Relaxed point defects in Ag2HgSnTeS3 (Cm)

Each is one defect in a periodic cell, named by the atoms that it adds and removes. Nearby atoms may have rearranged, and its site needn't be the most stable one. Unless it was free, the lattice is the bulk crystal's, which may come from another functional.

One interstitial Al atom (Ag12AlHg6S18Sn6Te6, charge +2, atomic moments summing to 0.7 μB), relaxed in r2SCAN+rVV10:
49
Lattice="8.3618 -4.066 -6.0557 -8.5178 4.066 -6.0919 8.4398 8.1321 0.0181" pbc="T T T"
S 6.287 6.419 -10.934
S 2.09 2.248 -10.764
Hg 5.507 4.654 -9.367
Hg 1.881 0.2 -9.263
Sn 6.117 8.279 -9.327
Sn 1.682 4.097 -9.216
S 8.211 4.161 -8.135
S 4.094 8.127 -8.014
S 4.017 -0.076 -7.83
S -0.233 3.849 -7.789
Te 8.207 7.894 -7.578
Te 8.224 0.185 -7.543
Te -0.308 8.283 -7.468
Te 3.784 3.94 -7.423
Te 12.342 3.974 -7.415
Te -4.488 4.178 -7.443
Ag -0.396 5.801 -6.344
Ag 4.323 6.379 -6.281
Ag 4.339 9.807 -6.224
Ag 4.333 -1.79 -6.065
Ag 0.214 10.713 -6.094
Ag 8.592 -2.44 -5.96
Ag 4.52 1.537 -6.044
Ag 0.136 2.051 -6.048
Ag 8.523 2.807 -6.021
Ag -4.075 6.629 -6.003
Ag 12.599 1.619 -5.837
Ag 8.437 5.802 -5.695
S -2.07 1.81 -4.847
S 2.244 1.814 -4.764
S 2.258 10.258 -4.794
S 6.412 -1.99 -4.717
S 6.174 5.964 -4.691
S 10.441 1.939 -4.629
S 6.452 2.134 -4.649
S 10.623 6.157 -4.642
S 1.693 6.314 -4.491
S -2.112 6.004 -4.406
Sn -2.399 3.686 -3.251
Sn 2.053 8.436 -3.258
Sn 1.968 -0.057 -3.187
Sn 6.159 4.055 -3.196
Al -0.204 6.269 -3.233
Hg 6.086 0.034 -3.142
Hg 10.3 4.046 -3.129
Hg 6.063 8.043 -3.136
Hg 2.05 3.552 -3.005
S -0.06 0.161 -1.878
S 4.2 4.174 -1.802

One interstitial C atom (Ag12CHg6S18Sn6Te6, charge +2), loosely relaxed in r2SCAN+rVV10:
49
Lattice="8.3618 -4.066 -6.0557 -8.5178 4.066 -6.0919 8.4398 8.1321 0.0181" pbc="T T T"
S 2.073 2.199 -10.952
S 6.311 6.142 -10.658
Hg 1.455 0.055 -9.76
Sn 1.941 4.021 -9.313
Hg 6.08 3.979 -9.249
Sn 6.088 8.053 -9.157
S 4.206 0.01 -8.52
S -0.052 4.065 -7.96
S 8.325 3.795 -7.847
S 4.099 7.913 -7.83
Te 3.995 3.781 -7.472
Te -4.536 3.962 -7.485
Te 8.327 7.891 -7.543
Te -0.069 8.35 -7.486
Te 12.424 4.363 -7.424
Te 7.21 -0.002 -7.288
C 5.101 0.009 -7.049
Ag 0.308 2.202 -6.377
Ag 0.346 5.877 -6.332
Ag -4.044 6.33 -6.174
Ag 4.3 9.675 -6.091
Ag 12.823 2.032 -6.018
Ag 8.444 5.506 -6.038
Ag 4.307 6.153 -6.036
Ag 0.006 10.744 -6.011
Ag 8.336 -2.318 -5.864
Ag 4.024 -1.387 -5.812
Ag 4.055 1.433 -5.798
Ag 8.428 2.309 -5.84
S -1.92 1.962 -5.042
S -1.866 6.133 -4.992
S 2.132 9.977 -4.761
S 10.61 1.861 -4.74
S 6.361 6.031 -4.628
S 2.142 6.216 -4.637
S 10.42 6.189 -4.582
S 6.205 -2.199 -4.533
S 2.001 1.988 -4.55
S 6.253 2.193 -4.544
Sn -2.138 4.039 -3.888
Hg 2.658 4.113 -3.424
Hg 10.457 3.906 -3.224
Hg 6.058 8.194 -3.237
Sn 1.836 -0.018 -3.104
Hg 6.148 0.008 -3.095
Sn 6.321 4.137 -3.098
Sn 1.955 8.154 -3.128
S -0.152 0.219 -1.779
S 4.365 4.212 -1.642

One interstitial C atom (Ag12CHg6S18Sn6Te6, charge +4), loosely relaxed in r2SCAN+rVV10:
49
Lattice="8.3618 -4.066 -6.0557 -8.5178 4.066 -6.0919 8.4398 8.1321 0.0181" pbc="T T T"
S 6.33 6.445 -10.97
S 2.027 2.176 -10.657
Hg 1.836 -0.069 -9.384
Sn 6.129 8.317 -9.351
Hg 5.534 4.846 -9.337
Sn 1.727 4.093 -9.164
C 7.618 2.016 -8.717
S 8.118 3.518 -8.083
S 4.112 -0.128 -8.029
S 4.153 8.162 -7.973
Te 8.235 0.226 -7.683
S -0.198 3.943 -7.726
Te 8.207 7.678 -7.628
Te 3.937 3.796 -7.508
Te 12.159 4.136 -7.467
Te -0.407 8.236 -7.47
Te -4.453 4.176 -7.375
Ag 4.292 6.282 -6.372
Ag -4.841 6.719 -6.423
Ag 0.112 1.906 -6.276
Ag 0.184 10.75 -6.348
Ag 4.324 1.371 -6.056
Ag 0.048 5.847 -6.149
Ag 4.305 9.811 -6.125
Ag 4.333 -1.673 -6.042
Ag 12.696 1.801 -6.01
Ag 8.587 -2.474 -5.916
Ag 8.571 2.618 -5.658
Ag 8.509 6.071 -5.301
S 2.163 6.179 -4.892
S 2.1 10.056 -4.9
S -2.027 1.795 -4.843
S 2.157 1.838 -4.801
S 6.414 -1.94 -4.714
S 6.32 2.079 -4.723
S 6.184 5.941 -4.74
S 10.622 1.945 -4.538
S 10.737 6.222 -4.48
S -1.643 5.927 -4.085
Hg 2.132 3.995 -3.556
Sn 1.957 8.114 -3.463
Sn 6.112 4.005 -3.256
Sn -2.284 3.512 -3.247
Sn 1.988 0.07 -3.114
Hg 6.132 0.073 -3.072
Hg 5.906 7.886 -3.124
Hg 10.31 4.057 -3.002
S -0.128 0.353 -1.933
S 4.117 4.361 -1.947

One interstitial C atom (Ag12CHg6S18Sn6Te6), loosely relaxed in r2SCAN+rVV10:
49
Lattice="8.3618 -4.066 -6.0557 -8.5178 4.066 -6.0919 8.4398 8.1321 0.0181" pbc="T T T"
S 2.036 2.221 -10.974
S 6.194 6.183 -10.723
Hg 2.365 -0.182 -9.817
Sn 1.853 4.017 -9.363
Hg 6.125 3.97 -9.335
Sn 6.274 8.076 -9.187
Hg 1.939 8.034 -9.127
C 4.025 -0.015 -8.445
S 8.33 4.025 -7.927
S -0.085 4.093 -7.932
S 4.239 8.092 -7.885
Te 0.136 -0.017 -7.777
Te 3.967 4.021 -7.597
Te -4.526 4.126 -7.56
Te 12.386 4.127 -7.581
Te -0.257 8.137 -7.479
Te 8.065 0.027 -7.45
S 3.624 0.024 -6.891
Ag -0.054 2.26 -6.21
Ag 8.409 5.857 -6.193
Ag 8.427 -2.377 -6.052
Ag 12.697 1.756 -6.066
Ag 0.113 5.726 -6.053
Ag 4.273 6.371 -6.059
Ag -4.116 6.57 -6.139
Ag 4.259 9.854 -6.124
Ag -0.209 10.611 -6.15
Ag 8.578 2.397 -6.043
Ag 4.202 2.145 -5.579
Ag 12.604 6.003 -5.549
S 1.957 9.841 -5.014
S -2.144 2.181 -4.787
S -2.1 5.961 -4.8
S 10.589 1.96 -4.654
S 6.36 6.034 -4.724
S 2.147 6.108 -4.677
S 6.392 -2.156 -4.583
S 1.918 1.986 -4.631
S 6.453 2.181 -4.628
S 10.35 6.12 -4.578
Sn 1.907 8.113 -3.305
Hg 6.112 8.204 -3.325
Sn 1.876 -0.002 -3.213
Hg 6.17 0.024 -3.163
Sn -2.342 4.085 -3.245
Sn 6.223 4.139 -3.2
Hg 1.85 4.091 -3.075
S -0.124 0.083 -1.885
S 4.201 4.157 -1.886

One interstitial C atom (Ag12CHg6S18Sn6Te6, charge -2), loosely relaxed in r2SCAN+rVV10:
49
Lattice="8.3618 -4.066 -6.0557 -8.5178 4.066 -6.0919 8.4398 8.1321 0.0181" pbc="T T T"
S 6.124 6.257 -10.692
Hg 0.988 0.176 -10.419
S 3.344 1.303 -9.971
Sn 1.621 3.83 -9.953
Hg 6.013 3.943 -9.291
Sn 6.016 8.12 -9.14
Hg -2.409 4.089 -8.885
C 4.23 0.484 -8.822
S -0.016 4.24 -8.051
S 8.294 4.079 -7.941
Te 3.706 4.212 -7.884
S 4.052 8.268 -7.76
Te 12.469 4.229 -7.633
Te 8.31 8.021 -7.647
Te -4.749 4.182 -7.477
Te 8.067 0.072 -7.351
Te -0.278 8.299 -7.43
S 3.618 0.179 -7.288
Ag 0.21 2.337 -6.465
Ag 0.639 5.828 -6.288
Ag 4.267 6.341 -6.169
Ag -0.37 10.839 -6.244
Ag 8.253 -2.352 -6.127
Ag 4.469 -1.705 -5.989
Ag 12.6 1.947 -6.039
Ag 4.232 2.33 -5.985
Ag 8.531 5.717 -6.03
Ag -3.672 6.431 -6
Ag 8.355 2.583 -5.939
Ag 4.209 9.988 -5.859
S -1.957 2.242 -4.969
S 1.902 9.734 -4.935
S 6.312 5.892 -4.755
S -1.538 6.046 -4.759
S 2.019 2.074 -4.694
S 10.471 2.161 -4.714
S 10.588 6.196 -4.692
S 6.243 2.138 -4.544
S 2.333 5.97 -4.499
S 6.289 -2.066 -4.433
Hg 6.002 8.189 -3.588
Sn 1.846 0.044 -3.364
Sn -2.11 4.099 -3.396
Sn 1.92 8.05 -3.265
Sn 6.141 4.08 -3.115
Hg 10.367 4.062 -3.077
Hg 1.911 3.937 -2.922
S -0.224 0.147 -2.161
S 4.214 4.073 -1.61

One interstitial C atom (Ag12CHg6S18Sn6Te6, charge -1, atomic moments summing to 0.7 μB), loosely relaxed in r2SCAN+rVV10:
49
Lattice="8.3618 -4.066 -6.0557 -8.5178 4.066 -6.0919 8.4398 8.1321 0.0181" pbc="T T T"
S 6.159 6.26 -10.712
Hg 0.982 0.098 -10.116
S 3.34 1.196 -10.077
Sn 1.625 3.837 -9.966
Hg 5.993 3.926 -9.306
Sn 5.938 8.125 -9.175
C 4.206 0.445 -8.855
Hg -2.368 4.177 -8.948
S -0.002 4.251 -8.064
S 8.276 4.107 -7.953
Te 3.696 4.204 -7.9
S 3.996 8.264 -7.783
Te 12.44 4.213 -7.601
Te 8.18 8.053 -7.576
Te -4.689 4.202 -7.509
Te -0.31 8.285 -7.455
Te 8.073 0.023 -7.329
S 3.563 0.147 -7.346
Ag 0.185 2.386 -6.449
Ag 0.633 5.841 -6.295
Ag 4.256 6.359 -6.176
Ag -3.608 6.463 -6.063
Ag -0.196 10.772 -6.148
Ag 8.274 -2.438 -6.039
Ag 4.474 -1.692 -6.003
Ag 12.623 1.904 -6.025
Ag 4.169 2.298 -6.008
Ag 8.365 2.544 -6
Ag 8.539 5.69 -6.017
Ag 4.274 10.013 -5.935
S -1.947 2.203 -4.908
S 1.978 9.819 -4.916
S -1.545 6.03 -4.754
S 6.311 5.951 -4.76
S 1.987 2.075 -4.691
S 10.47 2.149 -4.744
S 10.594 6.219 -4.703
S 6.227 2.175 -4.609
S 2.319 6.028 -4.505
S 6.311 -2.054 -4.448
Hg 6.024 8.195 -3.487
Sn -2.102 4.092 -3.37
Sn 1.865 0.052 -3.343
Sn 1.907 8.095 -3.259
Sn 6.123 4.108 -3.16
Hg 10.307 4.066 -3.133
Hg 1.892 3.979 -2.944
S -0.163 0.109 -2.044
S 4.203 4.092 -1.654

One interstitial C atom (Ag12CHg6S18Sn6Te6, charge +1, atomic moments summing to 0.7 μB), loosely relaxed in r2SCAN+rVV10:
49
Lattice="8.3618 -4.066 -6.0557 -8.5178 4.066 -6.0919 8.4398 8.1321 0.0181" pbc="T T T"
S 2.046 2.207 -10.931
S 6.286 6.122 -10.758
Hg 1.325 0.039 -9.788
Sn 1.854 4.077 -9.354
Hg 6.13 3.941 -9.288
Sn 5.974 8.022 -9.258
S -0.089 4.047 -7.935
S 8.359 4.086 -7.906
S 4.01 8.034 -7.889
C 4.498 -0.292 -7.831
S 3.296 0.762 -7.756
Te 3.981 4.094 -7.576
Te 8.132 8.034 -7.564
Te 12.433 4.027 -7.52
Te -4.479 4.082 -7.514
Te -0.23 8.109 -7.488
Te 8.18 -0.077 -7.44
Ag 4.583 -1.729 -6.289
Ag 0.072 2.288 -6.188
Ag 4.407 9.792 -6.177
Ag 8.44 -2.535 -6.105
Ag 8.566 2.366 -6.113
Ag 0.079 5.712 -6.053
Ag -4.054 6.485 -6.103
Ag 12.758 1.626 -6.012
Ag 8.687 5.712 -5.996
Ag 4.331 6.414 -5.99
Ag 0.113 10.49 -5.985
Ag 4.228 2.068 -5.625
S 6.44 5.921 -4.753
S -2.038 2.008 -4.74
S 10.593 1.96 -4.704
S -2.083 5.877 -4.689
S 2.149 6.194 -4.692
S 10.766 6.218 -4.736
S 2.262 10.051 -4.734
S 6.371 -2.22 -4.619
S 1.986 1.971 -4.612
S 6.457 2.089 -4.647
Hg 10.306 4.14 -3.264
Hg 6.15 8.014 -3.256
Hg 6.15 -0.067 -3.168
Sn 1.963 -0.04 -3.229
Sn -2.227 3.905 -3.23
Sn 6.224 4.047 -3.198
Sn 1.963 8.149 -3.236
Hg 1.919 4.15 -3.127
S 4.22 4.081 -1.863
S 8.404 7.98 -1.867

One interstitial C atom (Ag12CHg6S18Sn6Te6, charge +3, atomic moments summing to 0.6 μB), loosely relaxed in r2SCAN+rVV10:
49
Lattice="8.3618 -4.066 -6.0557 -8.5178 4.066 -6.0919 8.4398 8.1321 0.0181" pbc="T T T"
S 2.032 2.123 -10.977
S 6.286 6.228 -10.87
Hg 1.501 0.021 -9.639
Hg 6.43 4.048 -9.586
Sn 1.799 4.042 -9.516
Sn 6.01 8.094 -9.313
S 8.41 4.107 -7.953
S 4.043 7.733 -7.955
S 3.983 0.372 -7.916
S -0.019 4.083 -7.936
Te 4.131 3.856 -7.771
Te 8.15 8.048 -7.566
Te 7.976 0.039 -7.464
Te -4.499 3.964 -7.516
Te 12.502 4.289 -7.529
Te -0.157 8.217 -7.47
C 4.08 1.86 -7.221
Ag 4.319 9.57 -6.302
Ag 12.74 1.873 -6.157
Ag 0.092 2.286 -6.234
Ag -4.122 6.404 -6.231
Ag 8.37 -2.398 -6.113
Ag 4.261 -1.431 -6.128
Ag 8.533 2.445 -6.134
Ag 0.185 5.807 -6.147
Ag 8.568 5.696 -6.043
Ag 0.186 10.573 -5.965
Ag 4.295 6.357 -5.897
Ag 4.269 1.879 -5.076
S -2.088 2.066 -4.906
S -2.063 5.968 -4.904
S 10.592 1.95 -4.787
S 6.262 -2.137 -4.693
S 6.423 5.971 -4.721
S 10.614 6.225 -4.715
S 2.304 10.066 -4.747
S 2.146 6.143 -4.643
S 1.921 1.974 -4.546
S 6.569 2.155 -4.504
Sn -2.252 4.017 -3.475
Hg 10.338 4.086 -3.282
Sn 2.059 8.149 -3.251
Hg 6.176 8.123 -3.306
Sn 1.896 -0.058 -3.17
Hg 6.19 -0.103 -3.088
Sn 6.239 4.149 -3.113
Hg 1.858 4.144 -2.997
S 4.194 4.142 -1.829
S 8.349 8.063 -1.81

One interstitial F atom (Ag12FHg6S18Sn6Te6, charge -1), relaxed in r2SCAN+rVV10:
49
Lattice="8.3618 -4.066 -6.0557 -8.5178 4.066 -6.0919 8.4398 8.1321 0.0181" pbc="T T T"
S 2.032 2.125 -10.807
S 6.271 6.247 -10.802
Hg 1.858 -0.012 -9.266
Sn 1.847 4.065 -9.345
Hg 6.153 4.07 -9.259
Sn 6.062 8.147 -9.327
S -0.154 4.097 -8.001
S 4.082 8.151 -7.952
S 4.123 -0.01 -7.902
S 8.298 4.07 -7.76
Te 12.164 4.046 -7.613
Te -4.518 4.072 -7.569
Te 3.955 4.051 -7.582
Te 8.181 -0.046 -7.517
Te -0.29 8.126 -7.538
Te 8.158 8.178 -7.527
Ag 8.516 -2.487 -6.1
Ag 4.322 -1.784 -6.142
Ag 4.271 1.691 -6.068
Ag 12.784 1.736 -6.124
Ag 0.09 2.48 -6.098
Ag 4.342 6.456 -6.134
Ag 4.389 9.808 -6.104
Ag 8.554 2.323 -6.021
Ag 0.144 5.638 -6.039
Ag 8.545 5.813 -6.017
Ag -4.138 6.434 -6.046
Ag 0.156 10.617 -6.04
S 6.361 -2.125 -4.737
S 2.121 1.925 -4.719
S 10.63 1.931 -4.71
S -2.038 2.091 -4.709
S 6.344 2.127 -4.743
S -2.084 5.936 -4.726
S 6.359 6.011 -4.719
S 2.245 6.095 -4.727
S 10.621 6.19 -4.705
F 0.006 8.132 -4.668
S 2.256 10.161 -4.731
Sn 1.647 8.132 -3.458
Sn 1.903 -0.016 -3.26
Hg 6.08 0.002 -3.262
Sn -2.278 4.03 -3.254
Sn 6.188 4.063 -3.262
Hg 1.97 4.07 -3.177
Hg 10.29 4.057 -3.215
Hg 5.977 8.107 -3.179
S 8.334 8.079 -1.913
S 4.229 4.032 -1.836

One interstitial F atom (Ag12FHg6S18Sn6Te6, charge +1), loosely relaxed in r2SCAN+rVV10:
49
Lattice="8.3618 -4.066 -6.0557 -8.5178 4.066 -6.0919 8.4398 8.1321 0.0181" pbc="T T T"
Ag -0.072 1.796 -11.167
S 6.359 6.228 -10.764
S 2.249 2.085 -10.641
Hg 6.089 3.949 -9.389
Sn 1.928 4.079 -9.275
Hg 1.886 -0.161 -9.183
Sn 6.006 8.062 -9.208
F 7.223 1.163 -7.975
S 4.154 0.017 -7.904
S 8.274 4.044 -7.897
S -0.079 4.174 -7.932
S 4.003 8.021 -7.884
Te 12.423 3.996 -7.596
Te -4.611 4.065 -7.557
Te 4.054 4.163 -7.549
Te 8.152 8.204 -7.494
Te -0.229 8.476 -7.532
Ag 4.199 -1.787 -6.188
Ag 4.509 1.802 -6.175
Ag 0.056 6.015 -6.246
Ag -4.151 6.464 -6.206
Ag -0.01 11.043 -6.168
Ag 0.074 2.47 -6.096
Ag 8.474 5.781 -6.134
Ag 4.105 9.769 -6.129
Ag 12.817 1.683 -5.968
Ag 8.508 2.584 -5.942
Ag 4.142 6.44 -5.887
S 2.236 1.941 -4.95
S -2.203 2.255 -4.955
S -2.105 5.976 -4.856
S 10.569 1.878 -4.771
S 1.985 10.036 -4.751
S 6.341 6.027 -4.747
S 10.525 6.156 -4.747
S 6.102 -2.149 -4.576
S 6.415 2.123 -4.613
S 1.982 6.139 -4.639
Hg 5.906 8.29 -3.569
Sn 2.018 0.053 -3.46
Hg 2.01 3.957 -3.284
Hg 10.319 3.963 -3.252
Sn -2.276 4.116 -3.282
Sn 6.187 4.126 -3.222
Sn 1.877 8.128 -3.213
Hg 6.14 0.029 -3.07
S -0.046 0.453 -2.057
S 4.189 4.15 -1.858
Te -0.133 2.925 -1.709

One interstitial F atom (Ag24FHg12S36Sn12Te12, atomic moments summing to 0.7 μB), relaxed in r2SCAN+rVV10:
97
Lattice="12.7377 0 6.101 -0.156 -8.1321 -12.1477 -0.156 8.1321 -12.1477" pbc="T T T"
Hg 1.671 0.006 -21.484
S 3.912 0.023 -20.101
Te 7.997 0.001 -19.672
Ag -0.122 -2.371 -18.303
Ag 4.068 -1.662 -18.262
Ag -0.15 2.52 -18.306
Ag 4.073 1.685 -18.224
S 6.133 -2.142 -16.905
S 1.927 -1.933 -16.904
S 1.896 1.925 -16.902
S 6.15 2.141 -16.882
Hg 1.709 -4.086 -15.443
Sn 1.763 -0.014 -15.416
Hg 5.966 -0.011 -15.425
Sn 10.206 0.074 -15.388
Hg 1.757 3.999 -15.361
S 3.955 -4.099 -14.066
S 8.219 -0.004 -14.028
S 4.011 4.056 -14.011
Te 8.047 -4.037 -13.638
Te 3.869 0.01 -13.642
Te 12.31 0.075 -13.596
Te 8.099 3.993 -13.609
Ag -0.064 -6.412 -12.223
Ag 4.231 -2.417 -12.233
Ag -0.041 1.679 -12.197
Ag 4.175 5.774 -12.197
Ag 4.157 -5.694 -12.12
Ag 8.393 -1.652 -12.143
Ag -0.09 -1.598 -12.089
Ag 8.437 1.598 -12.109
Ag 4.212 2.394 -12.142
Ag -0.036 6.527 -12.121
S 2.056 -2.151 -10.891
S 6.232 -6.182 -10.782
S 1.984 -5.971 -10.81
S 10.471 -2.146 -10.807
S 6.235 -1.927 -10.793
S 6.271 1.936 -10.791
S 2.031 2.162 -10.832
S 10.489 2.156 -10.77
S 2.037 6.006 -10.804
S 6.213 6.196 -10.78
Hg 1.947 -0.002 -9.452
Hg 6.076 -4.062 -9.278
Sn 10.294 -4.069 -9.301
Sn 1.86 -4.027 -9.347
Sn 6.107 0.002 -9.308
Hg 10.297 -0.023 -9.32
Sn 1.874 4.077 -9.312
Hg 6.077 4.057 -9.294
Sn 10.305 4.071 -9.277
S 4.119 0.042 -7.957
S 8.324 -4.001 -7.907
S 12.531 -0.003 -7.937
S 8.319 4.083 -7.921
Te 3.931 -4.035 -7.543
Te 12.395 -3.989 -7.519
Te -0.035 -0.216 -7.544
Te 8.205 0.009 -7.536
Te 3.972 4.049 -7.533
Te 12.4 4.116 -7.494
Ag -0.052 2.284 -6.202
Ag 8.47 -5.719 -6.082
Ag 4.229 -1.619 -6.093
Ag 8.44 2.393 -6.062
Ag 0.094 -2.562 -5.999
Ag 8.54 -2.358 -5.991
Ag 4.201 1.662 -6.022
Ag 8.488 5.743 -6.038
S 6.303 -2.159 -4.756
S 2.005 1.904 -4.766
S 10.542 1.933 -4.764
S 10.547 -6.126 -4.714
S 2.132 -1.948 -4.678
S 6.297 2.129 -4.718
S 10.55 6.267 -4.699
S 10.544 -1.727 -4.63
Hg 10.225 -3.89 -3.373
Hg 6.141 -0.032 -3.26
Hg 10.311 4.046 -3.296
Sn 6.112 4.074 -3.255
Sn 6.145 -4.065 -3.242
Sn 1.905 0.004 -3.239
Sn 10.372 0.241 -2.996
S 12.56 -3.966 -1.923
S 12.62 4.056 -1.88
S 8.3 -0.203 -1.832
F 10.543 1.839 -1.684
Te 4.027 0.049 -1.486
Ag 8.451 1.634 -0.093
Ag 8.562 -1.806 0.088
S 10.655 -2.127 1.396
S 10.557 2.147 1.367
Sn 6.217 0.009 2.833
Hg 10.405 0.05 2.843
S 12.659 0.002 4.219

One interstitial Zn atom (Ag12Hg6S18Sn6Te6Zn, charge +2), loosely relaxed in r2SCAN+rVV10:
49
Lattice="8.3618 -4.066 -6.0557 -8.5178 4.066 -6.0919 8.4398 8.1321 0.0181" pbc="T T T"
S 6.284 6.289 -10.793
S 1.999 2.243 -10.624
Hg 1.855 0.011 -9.234
Sn 1.913 4.205 -9.153
Hg 6.11 4.283 -9.23
Sn 6.085 8.168 -9.239
S 4.158 0.053 -7.955
S 8.33 4.093 -7.885
S 4.118 8.181 -7.852
S 0.02 4.267 -7.575
Te 4.065 4.007 -7.463
Te 12.358 4.079 -7.454
Te 8.189 8.151 -7.475
Te -0.269 8.278 -7.475
Te 8.214 0.078 -7.427
Te -4.528 4.073 -7.441
Ag -2.154 5.732 -7.441
Ag 8.624 -2.344 -6.096
Ag 4.299 -1.62 -6.083
Ag 4.291 6.416 -6.068
Ag 4.379 1.593 -5.991
Ag 12.73 1.69 -6.014
Ag 0.143 2.332 -6.016
Ag 8.592 2.477 -5.989
Ag 8.555 5.752 -6.016
Zn 0.166 6.023 -5.961
Ag 4.413 9.803 -5.986
Ag -4.259 6.606 -5.867
Ag 0.158 10.666 -5.917
S 6.401 -2.157 -4.748
S 2.217 1.954 -4.677
S -1.994 2.127 -4.663
S -1.918 6.05 -4.707
S 6.375 6.065 -4.677
S 2.069 6.224 -4.719
S 2.225 10.107 -4.684
S 10.616 2.01 -4.602
S 6.425 2.161 -4.641
S 10.603 6.248 -4.648
Hg 5.818 -0.142 -3.469
Sn 1.901 0.047 -3.202
Hg 1.909 4.02 -3.172
Sn -2.19 4.059 -3.214
Sn 6.131 4.144 -3.231
Sn 1.936 8.196 -3.207
Hg 10.408 4.142 -3.146
Hg 6.104 8.162 -3.139
S 4.177 4.091 -1.811
S 8.386 8.126 -1.786

One interstitial Zn atom (Ag12Hg6S18Sn6Te6Zn), loosely relaxed in r2SCAN+rVV10:
49
Lattice="8.3618 -4.066 -6.0557 -8.5178 4.066 -6.0919 8.4398 8.1321 0.0181" pbc="T T T"
S 6.09 6.586 -11.008
S 1.892 2.23 -10.773
Hg 1.856 0.01 -9.403
Hg 6.705 4.817 -9.368
Sn 6.01 8.377 -9.361
Sn 1.824 4.079 -9.19
Hg -2.253 4.151 -8.934
Zn 5.118 1.993 -8.745
S 4.197 -0.047 -8.291
Te 7.793 -0.064 -7.974
S 4.026 7.98 -8.039
S 8.471 4.111 -7.703
Te 8.159 7.965 -7.696
S -0.028 4.045 -7.61
Te 4.103 4.14 -7.585
Te -0.298 8.096 -7.565
Te 12.406 4.119 -7.343
Te -4.419 4.115 -7.234
Ag 8.379 -2.07 -6.163
Ag 4.382 -1.439 -6.202
Ag 8.297 2.034 -6.216
Ag 4.26 9.667 -6.176
Ag 4.174 1.578 -6.092
Ag 0.103 2.056 -6.061
Ag 12.458 1.604 -6.019
Ag 0.055 10.382 -5.957
Ag 4.286 6.618 -5.93
Ag 8.567 5.837 -5.796
Ag -0.009 5.879 -5.834
Ag -4.209 6.639 -5.823
S -2.034 1.213 -4.874
S 10.333 1.869 -4.674
S 6.267 1.954 -4.658
S 6.317 5.837 -4.664
S 2.146 9.982 -4.73
S 6.325 -1.816 -4.625
S 2.15 1.906 -4.621
S 2.158 6.204 -4.602
S 10.709 6.307 -4.648
S -2.095 6.663 -4.537
Sn -2.346 3.59 -4.326
Hg 10.263 4.122 -3.321
Sn 6.106 3.91 -3.232
Sn 2.029 8.14 -3.153
Sn 2.053 0.029 -3.083
Hg 1.866 4.069 -3.047
Hg 6.253 7.778 -2.834
S 4.134 3.992 -1.829
S 0.091 -0.024 -1.675

One interstitial Zn atom (Ag12Hg6S18Sn6Te6Zn, charge +1, atomic moments summing to 0.7 μB), loosely relaxed in r2SCAN+rVV10:
49
Lattice="8.3618 -4.066 -6.0557 -8.5178 4.066 -6.0919 8.4398 8.1321 0.0181" pbc="T T T"
S 6.28 6.376 -10.857
S 2.141 2.193 -10.537
Hg 1.554 -0.456 -9.302
Sn 1.767 4.276 -9.256
Hg 6.256 4.355 -9.342
Sn 6.025 8.211 -9.262
Zn 4.077 1.909 -9.24
S 4.109 -0.136 -8.129
S 8.38 4.101 -7.897
S 4.032 8.007 -7.937
S -0.174 4.114 -7.85
Te 4.008 4.072 -7.573
Te 12.428 4.2 -7.492
Te -0.328 8.176 -7.469
Te -4.508 4.031 -7.435
Te 8.098 8.199 -7.437
Te 8.387 -0.034 -7.274
Ag 4.321 1.504 -6.199
Ag -4.148 6.502 -6.195
Ag 4.403 9.693 -6.128
Ag 0.117 10.615 -6.088
Ag 8.605 -2.492 -5.953
Ag 4.369 -1.553 -5.959
Ag 12.67 1.817 -6.026
Ag 0.235 2.455 -6.036
Ag 8.412 2.47 -6.016
Ag -0.003 5.822 -6.02
Ag 8.572 5.777 -6.042
Ag 4.273 6.514 -5.926
S -1.964 1.887 -4.842
S 2.181 9.898 -4.827
S 2.259 1.941 -4.703
S 6.279 2.101 -4.702
S 10.529 2.057 -4.698
S 6.379 5.923 -4.723
S 2.09 6.101 -4.686
S 10.616 6.245 -4.678
S 6.431 -2.065 -4.646
S -2.241 6.032 -4.508
Sn 1.977 0.029 -3.207
Sn -1.982 3.78 -3.231
Sn 6.146 4.034 -3.211
Hg 10.264 4.166 -3.162
Sn 1.995 8.044 -3.228
Hg 6.134 8.003 -3.217
Hg 6.072 0.044 -3.143
Hg 1.946 3.972 -3.147
S -0.023 0.048 -1.877
S 4.191 4.191 -1.819

One interstitial Fe atom (Ag12FeHg6S18Sn6Te6, charge +2, atomic moments summing to 3.7 μB), loosely relaxed in r2SCAN+rVV10:
49
Lattice="8.3618 -4.066 -6.0557 -8.5178 4.066 -6.0919 8.4398 8.1321 0.0181" pbc="T T T"
S 6.318 6.3 -10.849
S 2.149 2.228 -10.505
Hg 1.452 -0.516 -9.409
Fe 4.106 1.902 -9.31
Sn 1.713 4.35 -9.287
Sn 6.004 8.192 -9.314
Hg 6.218 4.382 -9.216
S 4.126 -0.109 -8.173
S 8.379 4.064 -7.911
S -0.232 4.182 -7.885
S 4.042 8.035 -7.933
Te 3.938 4.027 -7.606
Te -0.325 0.135 -7.533
Te -4.537 4.004 -7.505
Te 12.422 4.216 -7.534
Te -0.304 8.22 -7.536
Te 8.275 -0.072 -7.412
Ag 4.331 1.507 -6.23
Ag 12.748 1.831 -6.095
Ag 8.465 2.378 -6.053
Ag 0.286 2.547 -6.096
Ag 8.518 5.836 -6.14
Ag -4.245 6.426 -6.144
Ag 4.478 9.721 -6.133
Ag 0.136 10.652 -6.138
Ag 4.32 -1.533 -5.991
Ag -0.066 5.891 -6.031
Ag 4.234 6.455 -5.986
Ag 8.671 -2.481 -5.907
S 2.211 9.9 -4.872
S -1.907 1.961 -4.811
S 6.304 2.098 -4.752
S 10.578 2.095 -4.763
S 6.35 5.927 -4.764
S 6.411 -2.098 -4.712
S 2.264 1.947 -4.736
S 2.062 6.09 -4.72
S 10.564 6.26 -4.738
S -2.23 5.928 -4.518
Sn 1.945 0.032 -3.256
Sn 6.15 4.02 -3.25
Sn 1.987 8.034 -3.267
Hg 6.041 0.019 -3.213
Sn -2.036 3.783 -3.246
Hg 2 3.989 -3.161
Hg 10.288 4.189 -3.219
Hg 6.139 7.959 -3.229
S -0.035 0.108 -1.896
S 4.22 4.126 -1.8
